Relaxed crystal structures

HoSbTe (P4/nmm), relaxed in PBE:
{"group": "P4/nmm", "origin": 2, "cell": {"a": 4.27, "c": 9.237}, "sites": [["Ho", "2c", 0.25, 0.25, 0.2758], ["Sb", "2a", 0.75, 0.25, 0], ["Te", "2c", 0.25, 0.25, 0.6229]]}

DySbTe (P4/nmm), relaxed in PBE:
{"group": "P4/nmm", "origin": 2, "cell": {"a": 4.272, "c": 9.292}, "sites": [["Dy", "2c", 0.25, 0.25, 0.2758], ["Sb", "2a", 0.75, 0.25, 0], ["Te", "2c", 0.25, 0.25, 0.6228]]}

TbSbTe (P4/nmm), relaxed in PBE:
{"group": "P4/nmm", "origin": 2, "cell": {"a": 4.283, "c": 9.328}, "sites": [["Tb", "2c", 0.25, 0.25, 0.2757], ["Sb", "2a", 0.75, 0.25, 0], ["Te", "2c", 0.25, 0.25, 0.6231]]}

LaPtSb (P4/nmm), relaxed in PBE:
{"group": "P4/nmm", "origin": 2, "cell": {"a": 4.693, "c": 7.105}, "sites": [["La", "2c", 0.25, 0.25, 0.2926], ["Pt", "2a", 0.75, 0.25, 0], ["Sb", "2c", 0.25, 0.25, 0.7696]]}

LaIrSb (P4/nmm), no spin, relaxed in PBE:
{"group": "P4/nmm", "origin": 2, "cell": {"a": 4.443, "c": 7.441}, "sites": [["La", "2c", 0.25, 0.25, 0.3102], ["Ir", "2a", 0.75, 0.25, 0], ["Sb", "2c", 0.25, 0.25, 0.7759]]}

LaSbAs (P4/nmm), relaxed in PBE:
{"group": "P4/nmm", "origin": 2, "cell": {"a": 4.38, "c": 8.661}, "sites": [["La", "2c", 0.25, 0.25, 0.3139], ["Sb", "2a", 0.75, 0.25, 0], ["As", "2c", 0.25, 0.25, 0.664]]}

YScSb (P4/nmm), relaxed in PBE:
{"group": "P4/nmm", "origin": 2, "cell": {"a": 4.345, "c": 8.189}, "sites": [["Y", "2c", 0.25, 0.25, 0.3492], ["Sc", "2a", 0.75, 0.25, 0], ["Sb", "2c", 0.25, 0.25, 0.7352]]}
